Relaxed structures from a DFT study of an O vacancy near the interface of HfO2 on Si(001)

They can include metastable forms and reference structures, such as a clean host or a free molecule. Learned potentials proposed many of the starting structures, and made any amorphous part.

A periodic cell (H4Hf39O89Si104), relaxed in r2SCAN:
236
Lattice="10.8885 0 0 0 10.8885 0 -0.3885 -0.5417 31.6355" pbc="T T T"
O 1.338 9.351 0.149
O 1.199 4.147 0.259
Si 7.641 8.378 0.375
Si 0.164 10.477 0.393
Si 5.36 10.704 0.422
Si 2.413 3.072 0.53
Si 10.876 5.186 0.643
Si 7.451 3.175 0.723
Si 5.834 4.969 0.712
Si 2.397 8.218 0.68
Si 1.241 1.313 1.667
Si 9.33 9.476 1.686
Si 6.54 1.335 1.832
Si 9.31 4.023 1.914
Si 3.98 4.105 1.918
Si 6.7 6.792 1.886
Si 3.932 9.498 1.875
Si 1.145 6.745 1.962
Si 8.019 -0.019 3.104
Si 10.734 2.604 3.137
Si 2.556 0.017 3.168
Si 5.29 8.124 3.221
Si 10.634 8.152 3.195
Si 5.225 2.659 3.275
Si 2.594 5.444 3.266
Si 8.059 5.471 3.285
Si 9.362 1.306 4.535
Si 1.197 4.017 4.525
Si 1.163 9.525 4.515
Si 6.672 9.517 4.523
Si 3.88 1.317 4.621
Si 6.637 4.066 4.567
Si 3.92 6.808 4.618
Si 9.389 6.804 4.649
Si 5.298 -0.038 5.915
Si 10.708 -0.032 5.92
Si 2.532 2.698 5.948
Si 8.015 2.694 5.902
Si 5.281 5.423 5.948
Si 10.766 5.403 5.925
Si 2.528 8.175 5.917
Si 7.994 8.17 5.941
Si 1.17 1.336 7.291
Si 6.648 1.337 7.284
Si 3.911 4.062 7.302
Si 9.378 4.057 7.268
Si 1.213 6.779 7.302
Si 6.643 6.802 7.296
Si 3.917 9.509 7.275
Si 9.359 9.508 7.309
Si 2.559 -0.014 8.626
Si 8.025 5.433 8.62
Si 5.264 8.148 8.65
Si 8 -0.018 8.669
Si 5.283 2.699 8.65
Si 10.721 2.709 8.653
Si 2.572 5.426 8.678
Si 10.721 8.138 8.656
Si 3.893 1.345 10.007
Si 9.367 1.356 10.016
Si 1.202 4.054 10.033
Si 6.663 4.088 9.979
Si 3.943 6.784 10.038
Si 9.371 6.766 10.024
Si 1.216 9.508 9.992
Si 6.609 9.514 10.025
Si -0.12 0.008 11.345
Si 5.239 0.006 11.383
Si 2.554 2.689 11.41
Si 8.017 2.75 11.351
Si -0.135 5.424 11.4
Si 5.312 5.406 11.382
Si 7.958 8.106 11.355
Si 2.568 8.156 11.367
Si 9.36 9.511 12.592
Si 6.579 1.46 12.677
Si 3.95 4.049 12.747
Si 1.199 1.335 12.81
Si 9.401 4.053 12.759
Si 6.637 6.748 12.796
Si 1.269 6.771 12.753
Si 3.877 9.528 12.759
Si 7.992 0.053 13.834
Si 10.705 8.166 13.959
Si 2.667 5.405 14.147
Si 8.043 5.368 14.149
Si 5.209 8.13 14.092
Si 2.567 -0.005 14.206
Si 5.261 2.739 14.205
Si -0.108 2.756 14.182
Si 6.652 9.614 15.17
Si 9.242 1.344 15.309
Si 9.497 6.749 15.392
Si 1.137 9.428 15.431
Si 3.901 1.369 15.631
Si 1.373 4.038 15.575
Si 6.663 4.105 15.629
Si 3.97 6.783 15.63
Si 8.076 8.288 16.385
Si 10.306 10.582 16.538
Si 0.369 5.839 16.717
Si 2.003 7.621 16.668
Si 5.513 0.023 16.754
Si 7.682 2.316 16.809
Si 3.104 3.155 17.006
Si 5.814 5.924 16.969
O 6.844 7.383 17.167
O 9.144 9.444 17.162
O 6.618 1.136 17.324
O 10.554 0.397 18.015
H 8.384 2.825 18.013
O 4.998 9.892 17.965
H 2.169 8.07 18.07
O -0.04 5.435 18.234
O 2.451 2.442 18.427
O 5.746 5.823 18.613
Hf 5.936 8.02 19.139
O 7.718 8.897 19.258
Hf 9.2 10.225 19.283
Hf 1.004 1.423 19.417
O 1.661 10.317 19.497
O 3.887 7.896 19.605
Hf 3.643 10.003 19.683
O 10.553 2.832 19.765
O 8.524 6.131 19.836
O 8.047 0.875 19.866
O 4.29 1.043 19.958
O 5.931 2.999 20.034
Hf 10.083 4.847 19.959
Hf 3.874 3.149 20.178
O 10.106 8.732 20.254
O 2.454 4.562 20.503
Hf 6.801 4.939 20.459
O 8.474 3.752 20.642
O 5.496 9.711 20.587
O 10.469 0.367 20.754
Hf 6.211 0.931 20.755
O 6.503 7.182 20.834
O 2.038 1.95 21.076
O 4.794 5.063 21.055
Hf 3.297 6.599 21.142
Hf 8.42 7.835 21.179
Hf 9.2 1.987 21.366
O 0.319 5.255 21.539
Hf 0.83 9.576 21.452
O 1.49 7.633 21.561
O 2.914 10.056 21.61
O 7.686 9.81 21.811
O 7.297 1.925 22.174
O 4.006 2.87 22.231
Hf 1.64 3.79 22.293
O 4.375 7.669 22.337
O 9.123 6.319 22.404
O 6.883 4.914 22.5
O 5.231 0.442 22.615
O -0.246 2.81 22.555
Hf 3.187 0.849 22.725
Hf 5.718 9.061 22.712
O 10.162 8.698 22.799
O 3.013 5.431 22.934
Hf 0.152 6.745 22.992
Hf 4.988 4.514 23.215
O 1.036 -0.28 23.258
O 7.429 7.947 23.276
O 9.206 0.757 23.376
O 2.022 2.229 23.681
Hf 8.62 9.74 23.704
Hf 7.825 5.989 24.019
Hf 0.191 1.461 24.085
Hf 6.787 1.472 24.091
O 0.852 5.023 24.058
O 1.619 7.717 24.334
O 5.937 3.217 24.395
O 6.698 10.339 24.359
O 3.286 -0.263 24.479
O 5.717 5.98 24.506
O 4.984 8.587 24.737
O 9.924 6.643 24.829
Hf 2.609 5.989 24.951
O 3.65 4.234 25.083
O 8.541 4.397 25.209
Hf 1.644 9.566 25.258
O 0.241 2.846 25.534
O 5.148 1.299 25.595
O 8.866 9.599 25.692
O 0.717 0.387 25.79
O 7.995 1.5 25.757
Hf 10.511 4.791 25.766
O 7.649 7.011 25.853
Hf 4.76 10.251 25.888
Hf 5.677 7.249 26.088
Hf 4.397 2.98 26.379
O 1.408 5.654 26.546
O 3.659 6.834 26.48
Hf 9.407 7.758 26.568
O 0.347 8.693 26.726
O 3.043 9.483 26.781
Hf 7.806 3.274 26.858
O 5.946 4.173 26.883
O 6.231 9.195 27.032
Hf 8.009 -0.148 27.306
O 2.52 2.68 27.327
Hf 0.486 1.816 27.356
O 9.782 3.374 27.359
O 9.895 5.981 27.508
O 4.491 0.31 27.94
O 9.82 0.487 27.857
O 7.099 1.686 28.014
Hf 2.34 6.666 28.118
O 6.117 6.725 28.105
O 8.895 8.89 28.208
O 1.434 0.213 28.546
O 7.827 4.314 28.738
O 3.683 5.282 28.667
Hf -0.071 9.713 28.687
O 4.739 2.941 28.754
Hf 3.123 9.925 28.815
Hf 5.858 4.88 28.873
Hf 10.107 4.62 29.021
O 1.639 8.456 28.997
O 0.545 2.967 29.085
Hf 2.521 3.61 29.141
O 6.935 -0.456 29.182
O 1.211 5.362 29.178
O 4.375 8.427 29.228
Hf 6.361 8.468 29.175
Hf 5.635 1.155 29.274
O 7.49 7.353 30.482
O 10.21 10.235 30.511
O 4.423 -0.046 30.638
O 2.79 2.426 30.732
O 5.367 4.86 30.789
H 7.269 2.293 30.877
O 9.778 5.119 30.909
H 2.662 6.997 31.16
O 6.086 9.012 31.568

A periodic cell (H4Hf39O89Si104, charge +1, net moment 1 μB), relaxed in r2SCAN:
236
Lattice="10.8885 0 0 0 10.8885 0 -0.3885 -0.5417 31.6355" pbc="T T T"
O 1.247 9.269 0.159
O 1.144 4.076 0.275
Si 7.59 8.327 0.364
Si 0.124 10.445 0.395
Si 5.314 10.662 0.414
Si 2.388 3.032 0.509
Si 7.397 3.132 0.718
Si 5.782 4.93 0.712
Si 10.849 5.144 0.653
Si 2.338 8.163 0.669
Si 1.212 1.265 1.654
Si 9.276 9.428 1.663
Si 6.489 1.284 1.819
Si 9.258 3.975 1.895
Si 3.931 4.055 1.918
Si 6.651 6.743 1.885
Si 3.874 9.447 1.854
Si 1.109 6.69 1.972
Si 10.676 2.539 3.109
Si 7.954 10.802 3.084
Si 2.497 -0.048 3.156
Si 5.221 8.061 3.204
Si 10.567 8.091 3.173
Si 5.162 2.592 3.259
Si 2.537 5.373 3.267
Si 7.997 5.405 3.275
Si 9.298 1.238 4.502
Si 1.126 3.946 4.502
Si 6.569 3.993 4.544
Si 6.602 9.45 4.5
Si 1.093 9.456 4.487
Si 3.817 1.248 4.601
Si 3.855 6.739 4.602
Si 9.324 6.74 4.626
Si 2.452 2.616 5.924
Si 7.937 2.61 5.874
Si 5.199 5.334 5.925
Si 10.687 5.323 5.902
Si 2.445 8.094 5.891
Si 7.914 8.091 5.919
Si 5.221 10.771 5.895
Si 10.627 10.776 5.892
Si 9.291 3.972 7.23
Si 3.833 9.421 7.238
Si 1.087 1.251 7.252
Si 6.569 1.254 7.253
Si 3.821 3.974 7.277
Si 1.128 6.696 7.271
Si 6.555 6.71 7.252
Si 9.277 9.429 7.28
Si 2.462 -0.114 8.588
Si 7.905 -0.11 8.647
Si 5.188 2.598 8.626
Si 10.624 2.613 8.613
Si 7.922 5.335 8.583
Si 5.166 8.041 8.607
Si 10.627 8.043 8.632
Si 2.468 5.331 8.658
Si 6.559 3.991 9.94
Si 3.798 1.225 9.964
Si 9.276 1.266 9.979
Si 1.079 3.957 9.992
Si 3.84 6.687 9.999
Si 9.255 6.67 9.975
Si 1.123 9.414 9.955
Si 6.514 9.391 9.969
Si 5.125 -0.163 11.336
Si 10.658 -0.105 11.314
Si 2.44 2.575 11.346
Si 7.907 2.647 11.316
Si 5.206 5.31 11.35
Si 2.458 8.049 11.341
Si 7.85 8 11.332
Si 10.595 5.312 11.364
Si 6.488 1.278 12.568
Si 9.259 9.393 12.567
Si 1.096 1.227 12.747
Si 3.826 3.93 12.658
Si 1.102 6.673 12.671
Si 9.226 3.978 12.754
Si 6.524 6.649 12.772
Si 3.792 9.364 12.76
Si 7.88 -0.087 13.824
Si 5.161 2.55 14.032
Si 2.49 5.299 14.012
Si 10.569 8.044 13.965
Si 2.441 -0.152 14.144
Si 10.622 2.627 14.096
Si 7.859 5.291 14.2
Si 5.12 7.967 14.155
Si 6.582 9.473 15.197
Si 9.14 1.236 15.27
Si 1.142 3.981 15.421
Si 9.326 6.685 15.434
Si 1.029 9.323 15.405
Si 3.833 1.209 15.478
Si 6.407 3.902 15.504
Si 3.77 6.555 15.562
Si 10.276 10.555 16.548
Si 1.911 7.526 16.629
Si 8.02 8.268 16.57
Si 5.478 -0.006 16.713
Si 7.597 2.283 16.722
Si 2.864 2.983 16.703
Si 0.258 5.787 16.676
Si 4.575 4.663 16.85
O 9.133 9.452 17.219
O 6.557 1.11 17.285
O 6.914 7.571 17.53
H 8.292 2.874 17.894
O 10.63 0.435 17.964
H 2.154 7.91 18.041
O 4.968 9.962 17.972
O -0.006 5.369 18.204
O 2.53 2.563 18.287
O 4.782 4.653 18.462
Hf 6.012 8.297 19.184
Hf 9.33 10.339 19.34
Hf 1.121 1.526 19.42
O 7.809 9.107 19.459
O 1.743 10.412 19.491
O 3.965 8.024 19.608
O 10.628 2.874 19.74
Hf 3.714 10.169 19.733
O 8.166 0.984 19.924
O 4.409 1.211 19.942
O 8.677 6.167 19.892
Hf 10.22 4.89 20.011
Hf 4.088 3.391 20.072
O 6.143 3.078 20.226
O 10.187 8.815 20.323
O 2.592 4.692 20.514
Hf 6.995 4.976 20.649
O 5.576 9.866 20.625
O 6.603 7.138 20.663
O 10.596 0.448 20.763
Hf 6.332 1.053 20.835
O 8.662 3.828 20.805
O 2.112 2.046 21.06
O 4.95 5.185 21.114
Hf 3.425 6.722 21.158
Hf 8.474 7.919 21.193
Hf 9.334 2.035 21.453
Hf 0.927 9.665 21.503
O 0.456 5.347 21.567
O 1.604 7.738 21.593
O 3.007 10.177 21.638
O 7.709 9.961 21.92
O 4.045 3.033 22.228
O 7.446 1.988 22.289
Hf 1.81 3.887 22.305
O 4.54 7.789 22.32
O 9.213 6.417 22.438
O -0.09 2.892 22.568
O 7.006 4.942 22.617
O 5.314 0.593 22.672
Hf 3.28 0.99 22.737
Hf 5.785 9.232 22.817
O 10.265 8.805 22.858
O 3.111 5.575 22.963
Hf 0.248 6.831 23.013
O 7.484 8.023 23.242
O 1.156 -0.168 23.283
Hf 5.041 4.616 23.262
O 9.382 0.81 23.405
O 2.149 2.341 23.729
Hf 8.714 9.833 23.74
Hf 0.316 1.57 24.122
O 0.943 5.122 24.093
Hf 7.937 6.095 24.081
Hf 6.838 1.565 24.174
O 1.696 7.821 24.353
O 6.765 10.433 24.439
O 3.393 -0.165 24.494
O 5.919 3.278 24.457
O 5.826 6.062 24.544
O 5.052 8.669 24.773
O 10.006 6.727 24.858
Hf 2.67 6.102 24.993
O 3.716 4.36 25.102
O 8.615 4.49 25.277
Hf 1.727 9.67 25.266
O 0.331 2.949 25.572
O 5.238 1.369 25.699
O 8.92 9.689 25.733
O 0.815 0.489 25.823
O 8.08 1.593 25.795
Hf -0.286 4.886 25.804
O 7.735 7.143 25.868
Hf 4.817 10.33 25.947
Hf 5.752 7.323 26.114
Hf 4.481 3.087 26.38
O 3.737 6.939 26.509
O 1.485 5.768 26.599
Hf 9.5 7.847 26.6
O 0.411 8.812 26.732
O 3.088 9.573 26.804
Hf 7.902 3.342 26.923
O 6.04 4.237 26.928
O 6.275 9.244 27.086
O 2.606 2.756 27.34
Hf 8.08 -0.098 27.355
Hf 0.564 1.901 27.387
O 9.877 3.465 27.403
O 9.97 6.071 27.547
O 9.886 0.576 27.88
O 4.56 0.338 27.991
O 7.174 1.727 28.067
O 6.19 6.768 28.111
Hf 2.476 6.766 28.177
O 8.975 8.971 28.235
O 1.497 0.297 28.587
O 3.787 5.326 28.646
Hf -0.011 9.793 28.704
O 4.82 2.984 28.789
O 7.901 4.359 28.793
Hf 5.946 4.932 28.913
Hf 3.156 10.001 28.852
Hf 10.232 4.709 29.049
O 1.667 8.539 29.034
O 0.647 3.052 29.108
O 6.973 -0.436 29.239
Hf 2.629 3.669 29.155
O 1.325 5.441 29.229
O 4.327 8.378 29.174
Hf 6.326 8.503 29.188
Hf 5.708 1.198 29.308
O 7.436 7.313 30.471
O 10.218 10.283 30.524
O 4.4 -0.083 30.629
O 2.815 2.438 30.74
O 5.322 4.86 30.806
H 7.239 2.258 30.875
O 9.799 5.152 30.93
H 2.611 6.948 31.154
O 6.032 8.963 31.564

A periodic cell (H4Hf39O89Si104, charge +1, net moment 1 μB), relaxed in r2SCAN:
236
Lattice="10.8885 0 0 0 10.8885 0 -0.3885 -0.5417 31.6355" pbc="T T T"
O 1.33 9.352 0.157
O 1.201 4.15 0.262
Si 7.641 8.377 0.381
Si 0.162 10.483 0.407
Si 5.355 10.7 0.427
Si 2.414 3.075 0.535
Si 7.446 3.178 0.725
Si 5.83 4.972 0.721
Si 10.879 5.189 0.651
Si 2.39 8.219 0.684
Si 1.243 1.317 1.673
Si 9.326 9.478 1.691
Si 6.536 1.335 1.831
Si 9.309 4.023 1.913
Si 3.978 4.108 1.926
Si 6.699 6.793 1.892
Si 3.928 9.495 1.878
Si 1.144 6.747 1.97
Si 8.015 -0.017 3.105
Si 10.731 2.605 3.137
Si 2.556 0.018 3.17
Si 5.288 8.125 3.223
Si 10.631 8.154 3.198
Si 5.222 2.659 3.277
Si 2.593 5.445 3.272
Si 8.059 5.47 3.285
Si 9.36 1.308 4.534
Si 1.193 4.018 4.525
Si 1.162 9.527 4.514
Si 6.669 9.518 4.523
Si 3.879 1.316 4.622
Si 6.636 4.066 4.566
Si 3.92 6.81 4.62
Si 9.387 6.804 4.649
Si 5.295 -0.038 5.915
Si 10.706 -0.031 5.917
Si 2.527 2.696 5.945
Si 8.013 2.694 5.901
Si 5.281 5.424 5.946
Si 10.764 5.402 5.923
Si 2.526 8.175 5.915
Si 7.991 8.17 5.938
Si 1.166 1.336 7.289
Si 6.645 1.338 7.279
Si 3.907 4.06 7.293
Si 9.375 4.057 7.266
Si 1.21 6.779 7.298
Si 6.642 6.803 7.294
Si 3.915 9.508 7.273
Si 9.356 9.509 7.301
Si 2.557 -0.016 8.621
Si 5.277 2.699 8.641
Si 10.717 2.71 8.649
Si 8.024 5.434 8.617
Si 5.263 8.149 8.647
Si 10.717 8.139 8.647
Si 7.998 -0.019 8.66
Si 2.57 5.423 8.668
Si 3.892 1.344 9.999
Si 9.36 1.354 10.008
Si 1.199 4.055 10.025
Si 6.655 4.087 9.968
Si 3.94 6.777 10.027
Si 9.37 6.77 10.018
Si 1.211 9.505 9.982
Si 6.611 9.517 10.02
Si -0.128 0.003 11.332
Si 8 2.744 11.336
Si 2.561 8.144 11.349
Si 7.96 8.109 11.35
Si 5.242 0.01 11.375
Si 2.551 2.687 11.399
Si -0.134 5.429 11.391
Si 5.311 5.407 11.376
Si 9.36 9.512 12.591
Si 6.575 1.459 12.683
Si 3.946 4.045 12.736
Si 9.38 4.06 12.726
Si 3.881 9.51 12.727
Si 1.192 1.333 12.79
Si 1.267 6.772 12.75
Si 6.636 6.751 12.788
Si 7.995 0.054 13.835
Si 10.709 8.17 13.958
Si -0.156 2.74 14.137
Si 2.683 5.409 14.14
Si 8.047 5.379 14.138
Si 5.213 8.133 14.084
Si 2.547 -0.05 14.156
Si 5.26 2.761 14.21
Si 6.661 9.61 15.17
Si 9.24 1.34 15.32
Si 9.494 6.761 15.389
Si 1.135 9.428 15.44
Si 1.261 4.093 15.504
Si 3.94 1.267 15.56
Si 6.687 4.112 15.633
Si 3.975 6.793 15.63
Si 8.089 8.298 16.394
Si 10.317 10.592 16.557
Si 0.35 5.878 16.744
Si 2.011 7.631 16.676
Si 5.54 -0.002 16.774
Si 7.692 2.32 16.822
Si 2.377 2.475 16.789
Si 5.849 5.954 16.968
O 6.859 7.378 17.175
O 9.149 9.445 17.168
O 6.605 1.152 17.323
O 10.537 0.39 18.041
H 8.387 2.824 18.03
O 5.01 9.883 17.975
H 2.18 8.064 18.081
O -0.028 5.448 18.253
O 2.561 2.58 18.439
O 5.712 5.801 18.597
Hf 5.936 8.017 19.169
O 7.722 8.893 19.259
Hf 9.203 10.227 19.301
Hf 1.019 1.439 19.421
O 1.685 10.348 19.483
O 3.891 7.898 19.621
Hf 3.655 10.01 19.706
O 10.574 2.847 19.751
O 8.53 6.128 19.841
O 8.061 0.885 19.876
O 4.319 1.045 19.964
O 5.952 3.01 20.032
Hf 10.094 4.856 19.986
Hf 3.917 3.16 20.276
O 10.113 8.745 20.277
O 2.485 4.581 20.534
Hf 6.823 4.934 20.495
O 5.512 9.701 20.598
O 10.506 0.394 20.748
O 8.498 3.755 20.675
Hf 6.23 0.902 20.779
O 6.514 7.161 20.837
O 2.068 1.976 21.066
O 4.818 5.057 21.094
Hf 3.307 6.608 21.176
Hf 8.423 7.844 21.195
Hf 9.211 1.986 21.389
Hf 0.84 9.59 21.471
O 0.336 5.275 21.553
O 1.507 7.648 21.578
O 2.922 10.061 21.616
O 7.702 9.829 21.811
O 7.302 1.919 22.191
O 4.042 2.856 22.284
Hf 1.643 3.814 22.319
O 9.139 6.339 22.411
O 4.395 7.679 22.358
O 6.908 4.916 22.527
O 5.232 0.423 22.629
O -0.234 2.825 22.557
Hf 3.184 0.838 22.765
O 10.191 8.723 22.821
Hf 5.725 9.077 22.753
O 3.03 5.439 22.961
Hf 0.168 6.765 23.014
O 1.066 -0.243 23.252
Hf 5.011 4.531 23.262
O 7.447 7.964 23.275
O 9.234 0.764 23.369
O 2.028 2.249 23.687
Hf 8.635 9.755 23.722
Hf 7.85 6.005 24.04
Hf 0.201 1.479 24.103
Hf 6.791 1.484 24.117
O 0.864 5.037 24.072
O 5.967 3.237 24.434
O 1.634 7.731 24.351
O 6.723 10.35 24.371
O 3.292 -0.257 24.504
O 5.741 6.002 24.522
O 9.936 6.659 24.842
O 4.998 8.609 24.758
Hf 2.621 6.003 24.98
O 3.673 4.251 25.11
O 8.557 4.416 25.225
Hf 1.65 9.57 25.295
O 0.259 2.864 25.549
O 5.15 1.309 25.605
O 8.888 9.616 25.704
O 0.72 0.398 25.797
O 8.016 1.514 25.76
Hf 10.526 4.806 25.787
O 7.665 7.038 25.86
Hf 4.76 10.265 25.926
Hf 5.693 7.266 26.112
Hf 4.413 2.992 26.412
O 3.674 6.856 26.495
O 1.421 5.674 26.567
Hf 9.42 7.772 26.591
O 0.361 8.703 26.747
O 3.045 9.499 26.807
Hf 7.818 3.289 26.872
O 5.962 4.194 26.902
O 6.24 9.209 27.049
Hf 8.024 -0.137 27.322
O 2.532 2.694 27.343
Hf 0.498 1.831 27.375
O 9.796 3.389 27.37
O 9.904 5.995 27.522
O 9.829 0.505 27.872
O 4.499 0.321 27.96
O 7.1 1.693 28.012
Hf 2.365 6.69 28.147
O 6.138 6.74 28.119
O 8.906 8.908 28.221
O 1.442 0.23 28.559
O 3.701 5.294 28.675
Hf -0.062 9.731 28.712
O 4.755 2.952 28.762
O 7.842 4.319 28.752
Hf 5.877 4.896 28.891
Hf 3.13 9.945 28.855
Hf 10.122 4.635 29.037
O 1.645 8.479 29.023
O 0.558 2.984 29.096
O 6.943 -0.443 29.199
Hf 2.534 3.626 29.158
O 1.227 5.38 29.193
O 4.366 8.418 29.219
Hf 6.359 8.481 29.196
Hf 5.65 1.168 29.292
O 7.491 7.353 30.488
O 10.21 10.255 30.526
O 4.414 -0.057 30.638
O 2.799 2.431 30.74
O 5.362 4.868 30.8
H 7.259 2.296 30.877
O 9.783 5.133 30.919
H 2.654 6.999 31.163
O 6.081 9.008 31.565

A periodic cell (H4Hf39O89Si104, charge +2), relaxed in HSE06:
236
Lattice="10.8885 0 0 0 10.8885 0 -0.3885 -0.5417 31.6355" pbc="T T T"
O 1.325 9.364 0.188
O 1.194 4.148 0.292
Si 7.636 8.387 0.407
Si 0.16 10.496 0.428
Si 5.355 10.704 0.448
Si 2.41 3.081 0.557
Si 5.827 4.975 0.748
Si 10.878 5.193 0.667
Si 2.381 8.23 0.712
Si 7.439 3.186 0.763
Si 1.237 1.326 1.693
Si 9.322 9.49 1.706
Si 6.529 1.339 1.854
Si 9.306 4.033 1.93
Si 3.972 4.114 1.943
Si 6.692 6.802 1.908
Si 3.922 9.506 1.896
Si 1.137 6.753 1.986
Si 8.011 -0.01 3.117
Si 10.726 2.613 3.148
Si 2.55 0.028 3.183
Si 5.281 8.133 3.234
Si 10.621 8.161 3.206
Si 5.214 2.664 3.288
Si 2.588 5.453 3.282
Si 8.054 5.479 3.293
Si 9.353 1.316 4.538
Si 1.188 4.025 4.527
Si 1.154 9.533 4.515
Si 6.663 9.525 4.526
Si 3.87 1.325 4.63
Si 6.629 4.074 4.565
Si 3.913 6.818 4.626
Si 9.379 6.813 4.654
Si 5.288 -0.032 5.91
Si 10.697 -0.026 5.913
Si 2.519 2.705 5.944
Si 8.004 2.702 5.895
Si 5.275 5.431 5.941
Si 10.758 5.409 5.918
Si 2.517 8.183 5.911
Si 7.983 8.177 5.936
Si 1.157 1.342 7.278
Si 6.637 1.345 7.267
Si 3.901 4.069 7.284
Si 9.367 4.064 7.253
Si 1.202 6.785 7.286
Si 6.634 6.81 7.285
Si 3.907 9.515 7.261
Si 9.347 9.515 7.294
Si 2.547 -0.01 8.601
Si 7.985 -0.013 8.643
Si 5.269 2.705 8.623
Si 10.707 2.716 8.63
Si 8.018 5.441 8.598
Si 10.706 8.14 8.63
Si 5.254 8.159 8.629
Si 2.562 5.431 8.652
Si 6.648 4.095 9.941
Si 3.885 1.347 9.973
Si 9.349 1.36 9.98
Si 1.188 4.062 9.999
Si 3.932 6.788 10.002
Si 9.36 6.774 10
Si 1.2 9.511 9.953
Si 6.6 9.523 10.001
Si 10.739 -0.002 11.295
Si 7.993 2.75 11.301
Si 5.309 5.421 11.339
Si 7.948 8.114 11.324
Si 2.55 8.155 11.315
Si 5.23 0.017 11.352
Si 2.54 2.691 11.359
Si 10.746 5.431 11.367
Si 6.578 1.463 12.645
Si 9.345 9.512 12.564
Si 1.177 1.331 12.734
Si 3.94 4.054 12.676
Si 9.359 4.068 12.695
Si 1.254 6.789 12.711
Si 3.873 9.507 12.697
Si 6.626 6.759 12.76
Si 7.98 0.051 13.807
Si 10.692 8.17 13.928
Si 2.5 -0.065 14.1
Si 10.696 2.705 14.076
Si 5.276 2.798 14.138
Si 2.697 5.438 14.066
Si 8.034 5.387 14.108
Si 5.202 8.135 14.057
Si 6.646 9.61 15.145
Si 9.218 1.325 15.303
Si 3.988 1.24 15.427
Si 1.201 4.162 15.37
Si 9.475 6.767 15.36
Si 1.109 9.417 15.419
Si 6.679 4.128 15.605
Si 3.967 6.793 15.595
Si 8.066 8.294 16.37
Si 2.471 2.591 16.512
Si 10.285 10.568 16.545
Si 2.002 7.619 16.64
Si 0.32 5.886 16.722
Si 5.532 -0.002 16.752
Si 7.673 2.329 16.786
Si 5.837 5.964 16.96
O 6.843 7.384 17.156
O 9.124 9.433 17.151
O 6.573 1.175 17.273
O 4.978 9.911 17.948
O 10.543 0.364 18.018
O 2.203 2.275 18.045
H 8.362 2.823 18
H 2.195 8.031 18.047
O -0.044 5.407 18.211
O 5.69 5.815 18.581
Hf 5.933 8.008 19.184
O 7.723 8.883 19.266
Hf 9.201 10.211 19.301
Hf 0.98 1.398 19.473
O 1.673 10.312 19.513
O 3.889 7.913 19.625
Hf 3.66 10.029 19.712
O 10.561 2.835 19.769
O 8.069 0.872 19.882
O 4.35 1.076 19.935
O 8.546 6.117 19.86
Hf 10.102 4.844 19.98
O 6.001 3.021 20.078
O 10.108 8.741 20.288
Hf 4.003 3.165 20.424
O 2.534 4.559 20.519
Hf 6.855 4.931 20.55
O 5.516 9.701 20.582
O 8.525 3.761 20.719
O 10.493 0.377 20.753
Hf 6.251 0.861 20.8
O 6.524 7.143 20.833
O 2.121 2.01 21.022
O 4.848 5.053 21.154
Hf 3.325 6.613 21.198
Hf 8.426 7.843 21.211
Hf 9.21 1.978 21.413
O 0.355 5.282 21.535
Hf 0.851 9.573 21.481
O 1.524 7.644 21.594
O 2.935 10.071 21.616
O 7.687 9.831 21.824
O 7.307 1.885 22.218
Hf 1.633 3.826 22.32
O 4.101 2.835 22.361
O 9.154 6.347 22.426
O 4.408 7.684 22.367
O 5.226 0.389 22.636
O -0.222 2.821 22.555
O 6.934 4.911 22.573
Hf 3.178 0.804 22.813
O 10.205 8.729 22.829
Hf 5.733 9.082 22.794
O 3.036 5.435 22.969
Hf 0.174 6.768 23.029
O 1.099 -0.222 23.239
Hf 5.035 4.551 23.327
O 7.465 7.969 23.28
O 9.27 0.756 23.37
O 2.03 2.259 23.663
Hf 8.644 9.759 23.736
Hf 0.215 1.483 24.112
O 0.869 5.043 24.073
Hf 7.877 6.015 24.073
Hf 6.777 1.487 24.152
O 1.634 7.734 24.364
O 6.743 10.354 24.379
O 3.299 -0.272 24.531
O 5.983 3.249 24.492
O 5.771 6.02 24.549
O 5.02 8.617 24.783
O 9.946 6.658 24.856
Hf 2.622 6.009 24.996
O 3.696 4.273 25.129
O 8.576 4.423 25.252
Hf 1.654 9.562 25.333
O 5.138 1.307 25.615
O 0.279 2.864 25.559
O 8.903 9.612 25.713
O 0.733 0.4 25.795
O 8.016 1.513 25.768
Hf 10.541 4.803 25.807
O 7.681 7.05 25.879
Hf 4.764 10.264 25.964
Hf 5.712 7.273 26.149
Hf 4.432 3.004 26.433
O 3.683 6.865 26.501
O 1.436 5.682 26.578
Hf 9.438 7.772 26.611
O 0.371 8.709 26.765
O 3.051 9.505 26.829
Hf 7.837 3.29 26.897
O 5.981 4.192 26.935
O 6.245 9.203 27.069
Hf 8.048 -0.141 27.341
Hf 0.521 1.831 27.387
O 2.555 2.699 27.357
O 9.819 3.395 27.38
O 9.923 5.993 27.533
O 9.851 0.507 27.881
O 4.518 0.307 27.983
O 7.12 1.683 28.025
O 6.153 6.74 28.146
Hf 2.393 6.691 28.168
O 8.931 8.918 28.23
O 1.456 0.229 28.568
O 3.724 5.285 28.68
Hf -0.048 9.739 28.738
O 4.774 2.941 28.78
O 7.861 4.311 28.765
Hf 5.894 4.889 28.92
Hf 3.139 9.948 28.884
O 1.656 8.482 29.035
O 0.58 2.989 29.098
Hf 10.147 4.636 29.052
O 6.958 -0.451 29.209
Hf 2.553 3.626 29.176
O 1.254 5.378 29.203
O 4.361 8.406 29.222
Hf 6.353 8.482 29.225
Hf 5.674 1.16 29.308
O 7.485 7.365 30.516
O 10.223 10.27 30.546
O 4.425 -0.061 30.65
O 2.794 2.44 30.766
O 5.369 4.85 30.822
H 7.247 2.307 30.913
O 9.802 5.134 30.929
H 2.646 7.015 31.191
O 6.076 9.013 31.587
